Relaxed structures from a DFT study of C substituting for Si at the coincidence interface of B20 CoSi(001) with O-terminated α-quartz SiO2(0001)

They can include metastable forms and reference structures, such as a clean host or a free molecule. Learned potentials proposed many of the starting structures, and made any amorphous part.

A periodic cell (CCo64Si63), relaxed in r2SCAN:
128
Lattice="0 8.7648 8.7648 8.7648 0 8.7648 8.7648 8.7648 0" pbc="T T T"
Co 0.678 0.678 0.673
Co 5.037 5.045 0.66
Co 8.16 7.242 1.581
Co 3.779 2.916 1.713
Co 6.012 3.767 2.819
Co 5.963 8.152 2.848
Co 1.718 3.779 2.911
Si 5.079 5.909 2.865
Co 10.365 8.176 2.863
Si 9.501 10.316 2.913
C 3.6 3.599 3.594
Si 8.106 8.104 3.72
Co 2.916 1.718 3.774
Co 2.824 6.013 3.762
Co 7.209 5.951 3.779
Co 7.245 10.347 3.768
Co 4.798 4.798 4.793
Co 5.045 0.665 5.032
Co 0.665 5.038 5.04
Co 9.43 5.047 5.037
Co 5.043 9.43 5.042
Co 9.433 9.437 5.038
Si 5.908 2.87 5.074
Si 5.888 7.268 5.066
Si 10.294 7.287 5.087
Si 10.291 11.666 5.134
Si 2.87 5.079 5.903
Si 7.268 5.071 5.883
Co 3.784 7.209 5.946
Co 8.135 7.223 5.943
Si 7.279 9.467 5.906
Si 11.664 9.486 5.902
Co 3.767 2.824 6.007
Co 8.152 2.853 5.957
Co 12.536 7.246 5.952
Co 8.144 11.616 5.964
Co 5.951 3.784 7.204
Co 10.347 3.773 7.24
Co 5.948 8.135 7.217
Co 1.587 8.16 7.237
Co 10.335 8.151 7.222
Co 14.732 8.157 7.232
Co 5.958 12.536 7.24
Si 5.071 5.888 7.263
Si 9.467 5.911 7.274
Si 5.092 10.294 7.282
Si 9.468 10.293 7.286
Si 13.86 10.294 7.286
Co 10.329 12.536 7.255
Si 9.474 14.684 7.288
Si 8.104 3.725 8.101
Co 7.222 5.948 8.13
Co 2.853 5.963 8.147
Co 11.616 5.969 8.139
Si 3.725 8.107 8.099
Si 8.096 8.096 8.091
Si 12.485 8.115 8.095
Co 7.227 10.335 8.146
Si 8.1 12.485 8.109
Si 12.481 12.488 8.101
Co 7.242 1.587 8.155
Co 11.609 10.339 8.156
Co 2.868 10.365 8.171
Co 7.237 14.732 8.152
Co 5.047 5.043 9.425
Co 9.437 5.043 9.428
Co 5.043 9.433 9.431
Co 9.424 9.424 9.419
Co 13.819 9.435 9.426
Co 9.431 13.819 9.43
Si 10.316 2.918 9.496
Si 5.911 7.279 9.462
Si 10.293 7.291 9.463
Si 14.684 7.293 9.469
Si 5.907 11.664 9.48
Si 10.297 11.669 9.477
Si 14.682 11.67 9.473
Si 10.305 16.061 9.479
Si 7.287 5.093 10.289
Si 11.665 5.139 10.286
Co 3.773 7.245 10.342
Co 8.151 7.228 10.33
Co 12.536 7.26 10.324
Si 2.918 9.502 10.311
Si 7.291 9.469 10.288
Si 11.669 9.482 10.292
Si 16.061 9.484 10.3
Co 8.162 11.61 10.334
Co 12.538 11.624 10.341
Si 7.291 13.861 10.289
Si 11.668 13.863 10.293
Co 8.176 2.868 10.36
Co 5.969 8.145 11.61
Co 10.339 8.162 11.604
Co 10.346 12.538 11.619
Co 14.731 12.535 11.617
Si 9.485 5.907 11.659
Si 5.139 10.291 11.66
Si 9.482 10.297 11.664
Si 13.862 10.298 11.663
Si 9.478 14.682 11.665
Si 13.862 14.678 11.662
Co 7.246 5.957 12.531
Si 8.114 8.1 12.48
Si 12.488 8.107 12.476
Co 7.26 10.329 12.531
Co 11.624 10.346 12.533
Si 8.106 12.481 12.482
Si 12.49 12.49 12.485
Si 16.879 12.489 12.491
Co 11.622 14.731 12.53
Si 12.496 16.879 12.483
Co 9.435 9.431 13.814
Co 13.813 13.813 13.808
Si 10.294 7.291 13.855
Si 10.298 11.668 13.857
Si 14.678 11.668 13.857
Si 14.685 16.048 13.854
Co 8.157 7.237 14.726
Si 7.293 9.475 14.679
Si 11.67 9.478 14.677
Co 12.534 11.623 14.726
Si 11.668 13.862 14.673
Si 16.048 13.859 14.68
Si 13.859 14.685 16.043
Si 9.484 10.305 16.055
Si 12.488 12.496 16.874
Si 16.878 16.878 16.873

A periodic cell (CCo81O84Si115), relaxed in r2SCAN with the first 53 atoms held:
281
Lattice="8.7644 0 0 -4.3822 17.5288 0 0.4487 0.4788 22.386" pbc="T T T"
Si 4.961 2.106 0.055
Si 5.24 7.024 0.192
Co 1.742 8.999 0.379
Si 0.798 11.449 0.407
Si 0.875 2.585 0.453
Si -3.545 15.672 0.505
Si 0.904 15.664 0.513
Co 1.72 0.313 0.612
Co 6.08 4.742 0.554
Co 1.71 4.808 0.555
Si 0.775 6.864 0.585
Co 6.117 9.206 0.722
Co 1.696 13.531 0.729
Co 6.09 0.322 0.773
Co -2.66 13.545 0.801
Si -0.496 4.602 1.247
Si 8.269 0.207 1.279
Si -0.508 8.976 1.32
Si 3.877 13.313 1.329
Si 3.868 0.141 1.441
Co 3.057 2.437 1.383
Si 3.843 4.599 1.356
Co -1.408 6.84 1.446
Co 3.075 6.915 1.446
Si 3.875 9.056 1.356
Co -1.292 11.284 1.366
Si -0.504 13.457 1.439
Co 7.423 2.461 1.516
Co 2.893 11.208 1.535
Co -1.381 15.606 1.588
Co 3.031 15.618 1.562
Si 5.923 9.866 20.24
Si 1.779 1.91 20.289
Si 1.935 6.838 20.293
Si 1.665 12.05 20.29
Si -2.712 14.77 20.303
Si 1.408 17.558 20.334
Si 5.902 5.007 20.362
O 5.599 11.293 20.96
O 2.257 5.487 21.055
O 2.32 0.68 21.152
O 5.605 1.396 21.216
O 0.958 2.953 21.24
O -2.026 13.551 21.185
O 5.63 6.295 21.336
O 5.339 15.816 21.296
O 1.158 16.252 21.252
O 1.503 8 21.426
O 6.083 8.739 21.401
O 1.635 10.843 21.438
O 1.351 13.187 21.415
O 6.093 3.86 21.544
Si -2.283 12.115 22.076
Co 0.839 1.566 2.686
Co 5.189 1.589 2.737
Si 1.707 3.799 2.689
Si 6.035 3.793 2.653
Co 0.838 5.944 2.71
Co 5.183 5.955 2.685
Si 1.688 8.2 2.692
Si 6.039 8.176 2.729
Co 0.756 10.285 2.695
Co 5.199 10.343 2.794
Si -2.731 12.517 2.78
Si 1.665 12.564 2.789
Co -3.602 14.713 2.795
Co 0.804 14.726 2.844
Si -2.72 16.942 2.792
Si 1.689 16.942 2.814
Si -1.332 5.952 3.525
Si 3.065 5.978 3.54
Si -1.355 10.355 3.543
Si 3.051 1.58 3.561
Si 7.444 1.591 3.569
Co -0.405 3.728 3.595
Co 3.933 3.713 3.602
Co -0.445 8.1 3.62
Co 3.939 8.12 3.638
Si 3.047 10.358 3.585
Si 3.051 14.736 3.636
Co -0.459 12.476 3.663
Co 3.92 12.483 3.693
Si -1.345 14.737 3.663
Co -0.459 16.857 3.718
Co 3.955 16.882 3.69
Co 6.132 0.266 4.943
Si 0.878 2.401 4.944
Si 5.256 2.401 4.939
Co 1.757 4.636 4.872
Co 6.128 4.629 4.857
Si 0.881 6.78 4.924
Si 5.255 6.769 4.918
Co 1.737 9.033 4.884
Co 6.104 9.033 4.902
Co 1.747 0.261 4.957
Si 0.855 11.161 4.96
Si 5.25 11.185 5.001
Co -2.646 13.429 4.962
Co 1.737 13.392 4.955
Si 0.878 15.566 5.018
Si -3.504 15.561 5.064
Si -0.499 4.599 5.724
Si 3.89 4.582 5.733
Si -0.534 8.986 5.74
Si 8.247 0.223 5.821
Co 3.017 2.427 5.832
Co 7.398 2.463 5.799
Co -1.377 6.822 5.763
Co 3.019 6.83 5.796
Si 3.872 8.979 5.771
Si -0.492 13.354 5.777
Si 3.863 13.362 5.827
Si 3.859 0.186 5.855
Co -1.374 11.25 5.878
Co 2.962 11.227 5.858
Co 2.995 15.629 5.873
Co -1.333 15.543 6.121
Co 5.201 1.527 7.064
Co 0.771 1.554 7.095
Si 1.698 3.746 7.115
Co 0.836 5.906 7.061
Co 5.208 5.911 7.059
Si 1.697 8.121 7.133
Si 6.065 8.156 7.098
Co 0.813 10.225 7.056
Co 5.164 10.301 7.113
Co 0.862 14.685 7.11
Si 6.095 3.736 7.167
Si -2.724 12.607 7.198
Co 5.096 14.721 7.204
Si -2.753 16.945 7.189
Si 1.713 16.993 7.286
Si 1.624 12.453 7.384
Co 3.95 3.749 7.914
Si -1.294 5.998 7.917
Si 3.056 5.952 7.925
Co -0.446 8.098 7.931
Si 2.994 10.281 7.925
Si 2.956 14.665 7.945
C -0.785 14.87 7.901
Si 7.4 1.562 7.994
Co -0.413 3.78 7.953
Co 3.906 8.078 8.042
Co 3.895 12.464 7.997
Co -0.579 12.842 8.027
Si 3.163 1.607 8.06
Si -1.224 10.5 8.055
Co 3.883 16.923 8.106
Co -0.419 16.823 8.164
Co 1.708 0.367 9.197
Co 6.181 4.724 9.199
Co 6.149 9.074 9.16
Co 1.723 4.656 9.254
Si 5.318 6.809 9.321
Co -2.833 13.344 9.334
Si 0.839 6.809 9.41
Co 1.748 8.932 9.373
Si 5.215 11.123 9.447
Co 0.636 11.155 9.393
Si -2.685 15.636 9.423
Co 1.697 15.98 9.394
Si 0.802 2.444 9.503
Co 5.467 0.845 9.574
Co 1.912 13.354 9.565
Co -0.579 14.727 9.685
Co 3.962 15.033 9.806
Co 7.225 2.667 9.873
Si 4.049 4.682 9.918
Si -0.499 9.142 9.978
Co 2.902 11.097 9.958
Co 3.088 2.519 10.092
Co -1.31 7.008 10.12
Si 4.009 9.05 10.136
Si -0.485 4.74 10.157
Co 2.992 6.691 10.213
Si 3.157 17.535 10.198
Si -0.971 12.517 10.331
Si -0.856 17.675 10.446
Si 4.034 12.941 10.579
Si 1.644 14.745 11.243
Si 5.672 2.118 11.368
Si 1.911 5.115 11.405
Si 1.596 10.032 11.39
O 4.028 8.083 11.564
O 3.811 17.68 11.719
O 0.218 4.959 11.877
O -1.247 12.174 11.935
O 0.113 14.962 11.89
O 4.241 2.717 11.991
O 7.139 6.812 11.977
O -1.144 17.171 12.01
O 0.113 9.982 12.155
O 4.266 12.796 12.209
O 2.492 14.715 12.649
O 6.506 1.865 12.773
O 2.529 4.507 12.78
O 2.454 9.712 12.769
Si -0.694 5.972 12.925
Si -0.591 11.174 13.026
Si -0.506 16.032 12.975
Si 7.852 0.988 13.076
Si 3.587 8.604 13.066
Si 3.631 3.455 13.321
Si 3.607 13.752 13.328
O 0.324 1.919 13.569
O 0.438 6.821 13.698
O 4.82 9.28 13.815
O 0.483 12.016 13.884
O -1.505 15.213 13.933
O 0.595 16.76 13.892
O 7.328 4.972 13.95
O 2.99 7.397 13.956
O -1.607 10.412 13.995
O 4.73 14.684 13.977
O 4.769 4.255 14.101
O 2.887 2.342 14.203
O 3.104 17.504 14.278
O 2.946 12.819 14.457
Si 1.404 2.025 14.784
Si 1.623 7.047 14.766
Si 6.019 9.641 14.82
Si 6.125 4.544 14.934
Si -2.696 14.635 14.86
Si 1.731 17.056 15.003
Si 1.579 12.227 15.055
O -2.417 13.132 15.415
O 1.454 0.599 15.512
O 6.555 8.277 15.512
O 1.856 5.711 15.623
O 6.534 3.195 15.71
O 1.217 8.27 15.733
O 1.94 10.814 15.729
O 1.049 3.201 15.831
O 2.055 15.698 15.806
O 5.61 0.715 15.988
O 5.831 5.753 15.962
O 5.524 10.658 15.973
O 1.012 13.277 16.152
O -2.93 15.557 16.15
Si 6.113 7.191 16.637
Si 1.481 9.573 16.641
Si 5.887 12.107 16.595
Si 1.437 4.538 16.655
Si -3.001 17.06 16.713
Si 6.005 2.085 16.768
Si 1.469 14.653 16.889
O 4.741 7.684 17.334
O 4.541 12.609 17.326
O 0.107 9.975 17.383
O 4.719 2.674 17.535
O 0.116 4.95 17.486
O 4.378 17.199 17.534
O 2.709 4.351 17.627
O 0.173 15.314 17.571
O -1.688 17.267 17.623
O 7.294 7.048 17.733
O 2.648 9.279 17.706
O -1.663 11.941 17.664
O 7.21 1.808 17.799
O 2.629 14.333 17.969
Si 3.827 8.452 18.42
Si -0.631 10.954 18.428
Si 3.794 3.559 18.524
Si -0.529 5.996 18.537
Si 3.788 13.361 18.538
Si -0.665 16.361 18.479
Si 8.177 0.771 18.578
O 0.699 1.546 19.131
O 0.347 17.437 19.129
O 4.734 9.514 19.233
O 0.462 11.841 19.234
O 4.747 4.62 19.324
O 0.652 6.787 19.284
O 4.904 14.187 19.339
O 3.201 7.394 19.448
O -1.438 10.009 19.463
O 3.051 12.27 19.503
O -1.508 15.445 19.497
O 3.049 2.625 19.577
O 7.298 5.193 19.589
O 2.912 17.575 19.724

A periodic cell (CCo81O84Si115), relaxed in r2SCAN with the first 53 atoms held:
281
Lattice="8.7644 0 0 -4.3822 17.5288 0 0.4487 0.4788 22.386" pbc="T T T"
Si 4.961 2.106 0.055
Si 5.24 7.024 0.192
Co 1.742 8.999 0.379
Si 0.798 11.449 0.407
Si 0.875 2.585 0.453
Si -3.545 15.672 0.505
Si 0.904 15.664 0.513
Co 1.72 0.313 0.612
Co 6.08 4.742 0.554
Co 1.71 4.808 0.555
Si 0.775 6.864 0.585
Co 6.117 9.206 0.722
Co 1.696 13.531 0.729
Co 6.09 0.322 0.773
Co -2.66 13.545 0.801
Si -0.496 4.602 1.247
Si 8.269 0.207 1.279
Si -0.508 8.976 1.32
Si 3.877 13.313 1.329
Si 3.868 0.141 1.441
Co 3.057 2.437 1.383
Si 3.843 4.599 1.356
Co -1.408 6.84 1.446
Co 3.075 6.915 1.446
Si 3.875 9.056 1.356
Co -1.292 11.284 1.366
Si -0.504 13.457 1.439
Co 7.423 2.461 1.516
Co 2.893 11.208 1.535
Co -1.381 15.606 1.588
Co 3.031 15.618 1.562
Si 5.923 9.866 20.24
Si 1.779 1.91 20.289
Si 1.935 6.838 20.293
Si 1.665 12.05 20.29
Si -2.712 14.77 20.303
Si 1.408 17.558 20.334
Si 5.902 5.007 20.362
O 5.599 11.293 20.96
O 2.257 5.487 21.055
O 2.32 0.68 21.152
O 5.605 1.396 21.216
O 0.958 2.953 21.24
O -2.026 13.551 21.185
O 5.63 6.295 21.336
O 5.339 15.816 21.296
O 1.158 16.252 21.252
O 1.503 8 21.426
O 6.083 8.739 21.401
O 1.635 10.843 21.438
O 1.351 13.187 21.415
O 6.093 3.86 21.544
Si -2.283 12.115 22.076
Co 0.836 1.568 2.687
Co 5.19 1.591 2.738
Si 1.705 3.8 2.69
Si 6.035 3.794 2.655
Co 0.835 5.945 2.713
Co 5.183 5.954 2.69
Si 1.687 8.2 2.699
Si 6.038 8.173 2.731
Co 0.756 10.283 2.697
Co 5.195 10.339 2.791
Si -2.732 12.513 2.777
Si 1.659 12.564 2.794
Co 0.807 14.725 2.843
Co 5.155 14.709 2.786
Si -2.721 16.945 2.784
Si 1.686 16.942 2.814
Si -1.333 5.955 3.53
Si 3.062 5.978 3.545
Si -1.355 10.354 3.54
Si 3.051 1.588 3.56
Si 7.44 1.592 3.57
Co -0.408 3.729 3.597
Co 3.931 3.716 3.605
Co -0.446 8.1 3.625
Co 3.935 8.118 3.637
Si 3.037 10.35 3.588
Si -1.345 14.732 3.646
Si 3.039 14.733 3.634
Co -0.457 12.48 3.671
Co 3.91 12.483 3.68
Co -0.45 16.873 3.703
Co 3.944 16.888 3.676
Co 1.739 0.275 4.94
Co 6.127 0.265 4.947
Si 5.255 2.402 4.942
Co 1.751 4.636 4.874
Co 6.127 4.631 4.862
Si 0.875 6.779 4.934
Si 5.252 6.767 4.923
Co 1.715 9.03 4.907
Co 6.104 9.024 4.901
Co -2.646 13.407 4.948
Si 0.871 2.401 4.95
Si 0.85 11.16 4.983
Si 5.235 11.175 4.978
Co 1.726 13.395 4.975
Si -3.527 15.563 5.006
Si 0.865 15.561 5.041
Si -0.501 4.599 5.727
Si 3.885 4.581 5.737
Si 3.854 0.213 5.842
Si 8.244 0.216 5.822
Co 3.013 2.431 5.835
Co 7.395 2.459 5.803
Co -1.374 6.839 5.783
Co 3.005 6.829 5.806
Si -0.521 8.991 5.758
Si 3.863 8.968 5.765
Co -1.377 11.242 5.829
Co 2.964 11.217 5.846
Si -0.491 13.358 5.824
Si 3.857 13.359 5.811
Co -1.381 15.625 5.881
Co 2.994 15.623 5.872
Co 0.771 1.542 7.101
Co 5.196 1.521 7.071
Si 1.691 3.74 7.118
Co 0.827 5.906 7.075
Co 5.203 5.903 7.064
Si 6.04 8.147 7.102
Co 0.783 10.262 7.143
Co 5.166 10.3 7.097
Co 5.159 14.704 7.129
Si 6.09 3.725 7.174
Si 1.663 8.118 7.166
Si -2.723 12.543 7.193
Co 0.816 14.67 7.161
Si -2.721 16.928 7.222
Si 1.663 16.955 7.287
Si 1.651 12.474 7.375
Co 3.945 3.74 7.92
Co -0.419 3.768 7.95
Si 3.048 5.941 7.928
Si 7.464 5.982 7.914
Si 3.009 10.256 7.893
Si -1.355 10.409 7.913
Si -1.363 14.645 7.885
Si 2.986 14.704 7.943
Si 7.393 1.538 7.987
Co -0.512 8.126 8.032
Co 3.925 8.051 8.036
Co 3.896 12.48 7.988
Si 3.151 1.597 8.07
Co -0.505 12.527 8.15
Co 3.886 16.915 8.093
Co -0.468 16.852 8.199
Co 1.681 0.376 9.231
Co 6.189 4.718 9.21
Co 6.134 9.075 9.214
Co 1.714 4.645 9.258
Si 5.28 6.77 9.349
Co 1.831 8.902 9.326
Co -2.855 13.405 9.318
Si 0.857 6.806 9.417
Si 5.15 11.136 9.425
Co 1.66 16.004 9.409
Si 0.79 2.444 9.515
Co 1.924 13.447 9.514
Co 5.458 0.854 9.586
Si -2.672 15.704 9.713
C -0.875 8.727 9.806
Co -0.161 10.376 9.824
Co 7.221 2.648 9.869
Si 4.045 4.662 9.926
Co 2.81 11.15 9.882
Co -0.518 14.667 9.884
Co 3.933 15.078 9.853
Co 3.083 2.521 10.104
Co -1.334 7.017 10.111
Si 3.957 9.04 10.128
Si -0.484 4.71 10.162
Co 2.993 6.675 10.222
Si 3.166 17.535 10.207
Si -1.159 12.523 10.422
Si -0.863 17.689 10.473
Si 3.955 12.955 10.57
Si 1.66 14.763 11.26
Si 5.678 2.12 11.383
Si 1.906 5.104 11.41
Si 1.706 10.064 11.375
O 4.031 8.099 11.573
O 3.803 17.689 11.737
O 0.211 4.963 11.879
O 0.152 10.294 11.905
O 4.245 2.719 12.001
O 7.127 6.819 11.986
O 0.148 14.988 11.958
O -1.383 12.293 12.058
O -1.123 17.206 12.051
O 4.254 12.788 12.188
O 2.522 14.727 12.658
O 6.512 1.881 12.789
O 2.524 4.503 12.787
O 2.365 9.61 12.813
Si -0.691 5.99 12.925
Si -0.606 11.242 13.01
Si -0.486 16.069 13.018
Si 7.86 1.004 13.09
Si 3.584 8.579 13.084
Si 3.637 3.463 13.33
Si 3.622 13.742 13.324
O 0.338 1.932 13.572
O 0.464 6.835 13.676
O 4.806 9.312 13.806
O -1.526 10.289 13.91
O 0.462 12.03 13.918
O 0.616 16.797 13.929
O 7.343 5 13.972
O 3.032 7.361 13.987
O 4.759 14.658 13.969
O -1.492 15.258 13.975
O 4.782 4.269 14.092
O 2.9 2.356 14.224
O 3.124 17.528 14.304
O 2.948 12.809 14.446
Si 1.416 2.023 14.792
Si 1.637 7.035 14.764
Si 6.053 9.623 14.775
Si 6.133 4.551 14.937
Si -2.684 14.645 14.873
Si 1.757 17.073 15.034
Si 1.583 12.232 15.066
O -2.379 13.147 15.427
O 1.473 0.587 15.498
O 6.543 8.251 15.484
O 1.837 5.691 15.616
O 6.54 3.197 15.707
O 1.236 8.263 15.73
O 1.94 10.816 15.733
O 2.079 15.704 15.82
O 1.05 3.179 15.858
O 5.602 10.672 15.916
O 5.634 0.718 16.03
O 5.822 5.742 15.981
O 1.029 13.286 16.162
O -2.963 15.552 16.165
Si 6.109 7.189 16.634
Si 1.485 9.568 16.639
Si 5.916 12.107 16.588
Si 1.427 4.531 16.664
Si -3.009 17.063 16.712
Si 6.011 2.106 16.784
Si 1.486 14.661 16.899
O 4.742 7.693 17.332
O 4.556 12.582 17.321
O 0.107 9.963 17.381
O 4.712 2.696 17.528
O 0.103 4.95 17.486
O 4.364 17.231 17.516
O 2.698 4.366 17.642
O 0.189 15.32 17.58
O -1.695 17.259 17.624
O 7.295 7.057 17.728
O 2.65 9.283 17.708
O -1.65 11.939 17.671
O 7.206 1.849 17.831
O 2.65 14.327 17.97
Si 3.827 8.454 18.421
Si -0.624 10.944 18.43
Si 3.788 3.568 18.528
Si -0.533 6.002 18.535
Si 3.802 13.344 18.533
Si -0.664 16.363 18.482
Si 8.172 0.788 18.58
O 0.701 1.547 19.132
O 0.341 17.444 19.133
O 4.735 9.516 19.232
O 0.467 11.834 19.232
O 4.743 4.626 19.329
O 0.653 6.788 19.282
O 4.916 14.175 19.333
O 3.201 7.395 19.449
O -1.436 10.004 19.465
O 3.053 12.264 19.502
O -1.505 15.444 19.499
O 3.049 2.625 19.576
O 7.295 5.199 19.587
O 2.91 17.575 19.718

A periodic cell (CCo81O84Si115), relaxed in r2SCAN with the first 53 atoms held:
281
Lattice="8.7644 0 0 -4.3822 17.5288 0 0.4487 0.4788 22.386" pbc="T T T"
Si 4.961 2.106 0.055
Si 5.24 7.024 0.192
Co 1.742 8.999 0.379
Si 0.798 11.449 0.407
Si 0.875 2.585 0.453
Si -3.545 15.672 0.505
Si 0.904 15.664 0.513
Co 1.72 0.313 0.612
Co 6.08 4.742 0.554
Co 1.71 4.808 0.555
Si 0.775 6.864 0.585
Co 6.117 9.206 0.722
Co 1.696 13.531 0.729
Co 6.09 0.322 0.773
Co -2.66 13.545 0.801
Si -0.496 4.602 1.247
Si 8.269 0.207 1.279
Si -0.508 8.976 1.32
Si 3.877 13.313 1.329
Si 3.868 0.141 1.441
Co 3.057 2.437 1.383
Si 3.843 4.599 1.356
Co -1.408 6.84 1.446
Co 3.075 6.915 1.446
Si 3.875 9.056 1.356
Co -1.292 11.284 1.366
Si -0.504 13.457 1.439
Co 7.423 2.461 1.516
Co 2.893 11.208 1.535
Co -1.381 15.606 1.588
Co 3.031 15.618 1.562
Si 5.923 9.866 20.24
Si 1.779 1.91 20.289
Si 1.935 6.838 20.293
Si 1.665 12.05 20.29
Si -2.712 14.77 20.303
Si 1.408 17.558 20.334
Si 5.902 5.007 20.362
O 5.599 11.293 20.96
O 2.257 5.487 21.055
O 2.32 0.68 21.152
O 5.605 1.396 21.216
O 0.958 2.953 21.24
O -2.026 13.551 21.185
O 5.63 6.295 21.336
O 5.339 15.816 21.296
O 1.158 16.252 21.252
O 1.503 8 21.426
O 6.083 8.739 21.401
O 1.635 10.843 21.438
O 1.351 13.187 21.415
O 6.093 3.86 21.544
Si -2.283 12.115 22.076
Co 0.831 1.567 2.691
Co 5.191 1.588 2.746
Si 1.705 3.797 2.688
Si 6.033 3.791 2.653
Co 0.836 5.943 2.709
Co 5.182 5.953 2.682
Si 1.688 8.199 2.692
Si 6.039 8.172 2.729
Co 0.756 10.286 2.695
Co 5.198 10.338 2.793
Si -2.735 12.513 2.779
Si 1.661 12.566 2.794
Co 0.804 14.726 2.844
Co 5.151 14.711 2.786
Si -2.724 16.945 2.787
Si 1.687 16.944 2.817
Si -1.332 5.952 3.522
Si 3.068 5.974 3.537
Si -1.354 10.354 3.546
Si 3.053 1.589 3.561
Si 7.435 1.597 3.582
Co -0.41 3.72 3.601
Co 3.937 3.712 3.601
Co -0.445 8.095 3.618
Co 3.941 8.114 3.637
Si 3.044 10.354 3.585
Si -1.353 14.735 3.647
Si 3.04 14.734 3.638
Co -0.46 12.481 3.675
Co 3.913 12.479 3.689
Co -0.452 16.877 3.704
Co 3.939 16.889 3.683
Co 6.134 4.629 4.838
Co 1.736 0.28 4.941
Co 1.763 4.635 4.865
Si 0.88 6.778 4.92
Si 5.253 6.752 4.927
Co 1.735 9.028 4.884
Co 6.104 9.018 4.9
Co -2.662 13.409 4.949
Co 6.13 0.272 4.957
Si 0.862 2.399 4.956
Si 5.27 2.42 4.968
Si 0.855 11.16 4.963
Si 5.243 11.168 4.995
Co 1.732 13.4 4.973
Si -3.54 15.562 5.017
Si 0.866 15.566 5.035
Si -0.508 4.602 5.722
Si 3.908 4.573 5.74
Si -0.527 8.968 5.746
Si 3.864 0.218 5.841
Si 8.233 0.216 5.832
Co 3.027 2.429 5.829
Co -1.381 6.806 5.773
Co 3.024 6.819 5.787
Si 3.873 8.971 5.767
Si -0.512 13.367 5.81
Si 3.864 13.35 5.828
Co 7.375 2.492 5.857
Co -1.382 11.22 5.85
Co 2.97 11.214 5.856
Co -1.395 15.64 5.865
Co 2.991 15.62 5.89
Co 0.854 5.905 7.044
Co 0.768 1.527 7.1
Co 5.205 1.528 7.091
Si 1.695 3.737 7.063
Co 5.248 5.867 7.086
Si 1.704 8.118 7.128
Si 6.075 8.137 7.093
Co 0.819 10.232 7.058
Co 5.17 10.276 7.116
Co 0.819 14.683 7.135
Si -2.73 12.534 7.202
Co 5.146 14.71 7.158
Si -2.729 16.919 7.233
Si 1.647 12.477 7.35
Si 1.664 16.953 7.302
Si 6.121 3.721 7.487
Co -0.36 3.815 7.92
Si 3.076 5.923 7.896
Si 7.44 5.92 7.947
Co -0.432 8.048 7.933
Si 2.992 10.268 7.937
Si -1.377 14.669 7.868
Si 7.416 1.527 8.022
Si 3.133 1.571 8.039
Co 3.88 3.731 7.958
Co 3.913 8.054 8.018
Si -1.23 10.419 8.025
Co 3.902 12.458 8.02
Co -0.535 12.586 8.038
Si 2.951 14.638 7.954
Co 3.877 16.9 8.138
Co -0.464 16.847 8.187
Co 1.693 0.385 9.242
Co 1.735 4.596 9.231
Co 6.179 9.044 9.171
Si 5.376 6.867 9.272
Co -2.75 13.357 9.344
Si 0.885 6.748 9.388
Co 1.793 8.855 9.406
Co 0.707 11.07 9.435
Co 1.653 15.906 9.395
Si 0.742 2.433 9.457
Si 5.246 11.095 9.454
Co 5.518 0.812 9.581
Co 5.429 4.702 9.602
Co 1.898 13.292 9.611
Co 7.007 2.89 9.701
C 3.632 4.399 9.714
Si -2.685 15.69 9.717
Co 3.948 14.99 9.836
Co -0.498 14.738 9.878
Si -0.464 9.104 9.958
Co 2.949 11.036 9.986
Co 3.089 2.574 10.056
Si -0.594 4.73 10.144
Co 3.112 6.472 10.144
Co -1.293 6.93 10.108
Si 4.04 8.98 10.149
Si 3.118 17.368 10.259
Si -0.823 12.543 10.373
Si -0.828 17.673 10.459
Si 4.062 12.901 10.58
Si 5.72 2.196 11.334
Si 1.675 14.713 11.274
Si 1.894 5.031 11.373
Si 1.606 9.967 11.417
O 4.076 8.016 11.571
O 3.804 17.686 11.727
O 0.23 4.927 11.871
O -1.185 12.141 11.945
O 4.251 2.693 11.958
O 7.213 6.837 11.98
O 0.165 14.99 11.96
O -1.103 17.206 12.042
O 0.158 9.938 12.232
O 4.289 12.747 12.211
O 6.566 1.942 12.734
O 2.56 4.488 12.74
O 2.535 14.686 12.669
O 2.518 9.676 12.764
Si -0.634 5.973 12.923
Si -0.465 16.077 13.018
Si 7.877 1.033 13.068
Si 3.658 8.573 13.063
Si -0.531 11.162 13.056
Si 3.677 3.451 13.284
Si 3.661 13.726 13.33
O 0.379 1.935 13.538
O 0.525 6.814 13.662
O 4.897 9.278 13.781
O 0.555 12.028 13.878
O 4.801 14.672 13.927
O 0.64 16.813 13.916
O 4.818 4.27 14.041
O 7.376 5.006 13.97
O 3.066 7.392 13.994
O -1.456 15.262 13.989
O -1.551 10.448 14.055
O 2.934 2.368 14.208
O 3.129 17.575 14.294
O 3.017 12.819 14.49
Si 1.446 2.042 14.768
Si 1.675 7.056 14.765
Si 6.051 9.66 14.83
Si 6.145 4.568 14.917
Si -2.667 14.655 14.87
Si 1.772 17.099 15.029
Si 1.63 12.245 15.066
O -2.392 13.156 15.439
O 1.491 0.617 15.499
O 6.575 8.301 15.538
O 1.874 5.728 15.641
O 6.539 3.224 15.711
O 1.238 8.292 15.706
O 1.068 3.215 15.815
O 1.964 10.837 15.761
O 2.097 15.735 15.822
O 5.822 5.776 15.938
O 5.638 0.741 16.023
O 5.509 10.679 15.96
O 1.045 13.312 16.136
O -2.97 15.577 16.146
Si 6.113 7.201 16.639
Si 1.488 9.58 16.641
Si 5.888 12.118 16.597
Si 1.439 4.547 16.655
Si -3.01 17.084 16.703
Si 6.014 2.125 16.782
Si 1.487 14.684 16.887
O 4.737 7.688 17.334
O 4.541 12.623 17.327
O 0.106 9.972 17.377
O 4.712 2.703 17.53
O 0.107 4.951 17.475
O 4.358 17.252 17.499
O 2.694 4.362 17.648
O 0.178 15.336 17.553
O -1.705 17.266 17.631
O 7.285 7.041 17.742
O 2.639 9.271 17.719
O -1.666 11.934 17.668
O 7.207 1.867 17.832
O 2.629 14.35 17.983
Si 3.826 8.451 18.424
Si -0.63 10.948 18.427
Si 3.787 3.569 18.532
Si -0.531 5.99 18.537
Si 3.785 13.368 18.541
Si -0.67 16.365 18.477
Si 8.169 0.799 18.575
O 0.702 1.549 19.132
O 0.338 17.44 19.135
O 4.733 9.515 19.234
O 0.463 11.835 19.233
O 4.742 4.63 19.329
O 0.654 6.781 19.282
O 4.902 14.19 19.344
O 3.205 7.391 19.455
O -1.436 10.004 19.464
O 3.049 12.273 19.501
O -1.505 15.436 19.492
O 3.053 2.625 19.582
O 7.3 5.186 19.591
O 2.907 17.581 19.711
